Relaxed structures: GaAs0.3125Sb0.6875/In0.25Al0.75As on InP(001)

Each layer is strained to the substrate's lattice, and an alloy is one quasirandom cell.

A superlattice of the two layers (Al17As33Ga24In7Sb15), relaxed in r2SCAN:
96
Lattice="8.3226 0 0 0 8.3226 0 0 0 35.0599" pbc="T T T"
Ga 8.286 4.186 0.739
Ga 4.193 4.153 0.836
Ga 4.113 0.001 0.906
Ga 0.038 8.299 0.851
Sb 2.045 4.169 2.299
As 2.052 8.299 2.305
Sb 6.276 4.181 2.389
Sb 6.262 8.308 2.432
Ga 1.99 1.985 3.751
Ga 2.068 6.317 3.829
Ga 6.36 2.105 3.932
Ga 6.251 6.223 4.003
As 0.065 2.081 5.306
Sb 4.123 2.084 5.289
As 0.048 6.242 5.306
As 4.113 6.234 5.296
Ga 0.107 4.168 6.721
Ga 4.152 8.226 6.72
Ga 0.022 8.321 6.657
Ga 4.053 4.251 6.786
As 2.067 4.182 8.242
Sb 6.263 8.309 8.236
Sb 6.254 4.179 8.257
Sb 2.07 8.314 8.257
Ga 2.08 2.187 9.705
Ga 2.068 6.147 9.722
Ga 6.243 2.063 9.818
Ga 6.261 6.265 9.84
Sb 4.119 2.07 11.344
Sb 4.122 6.255 11.345
Sb 0.041 2.081 11.356
Sb 0.047 6.247 11.353
Ga 0.004 4.179 12.899
Ga 4.158 4.162 12.882
Ga 4.032 0.001 12.982
Ga 0.13 8.308 12.959
Sb 6.236 4.182 14.433
Sb 6.258 8.307 14.418
Sb 2.087 4.173 14.451
As 2.064 8.305 14.503
Ga 2.018 2.008 15.928
Ga 6.327 2.084 15.951
Ga 6.223 6.244 16.033
Ga 2.093 6.303 16.004
Sb 4.177 2.059 17.438
As 0.004 2.16 17.356
As 8.313 6.168 17.358
As 4.169 6.266 17.451
In 8.275 0 18.848
Al 8.303 4.169 18.806
Al 4.179 4.26 18.897
Al 4.203 8.226 18.945
As 2.057 4.182 20.151
As 6.262 4.172 20.295
As 2.154 8.303 20.254
As 6.167 8.313 20.43
Al 6.249 6.217 21.745
In 2.093 2.106 21.751
Al 6.227 2.104 21.752
In 2.065 6.217 21.791
As 4.26 2.093 23.245
As 8.224 2.084 23.225
As 4.278 6.226 23.215
As 8.198 6.237 23.237
Al 4.204 4.175 24.576
Al 8.272 4.167 24.587
Al 4.208 8.305 24.575
Al 8.274 8.315 24.585
As 2.089 4.254 25.856
As 2.082 8.228 25.88
As 6.239 0.002 26.013
As 6.224 4.157 25.99
Al 2.097 6.224 27.343
In 2.102 2.095 27.361
Al 6.225 2.096 27.36
Al 6.228 6.226 27.353
As 8.31 6.139 28.679
As 8.21 2.179 28.773
As 4.178 6.237 28.759
As 4.279 2.083 28.852
Al 4.213 4.178 30.181
Al 8.263 4.182 30.186
Al 4.213 8.304 30.166
In 8.262 8.297 30.18
As 2.08 4.159 31.423
As 2.183 0.002 31.505
As 6.232 4.178 31.674
As 6.127 8.307 31.723
In 2.097 2.101 33.036
In 2.115 6.222 33.027
Al 6.218 2.074 33.071
Al 6.209 6.248 33.089
As 8.236 2.056 34.505
As 8.247 6.269 34.47
As 4.241 2.073 34.556
As 4.239 6.244 34.571
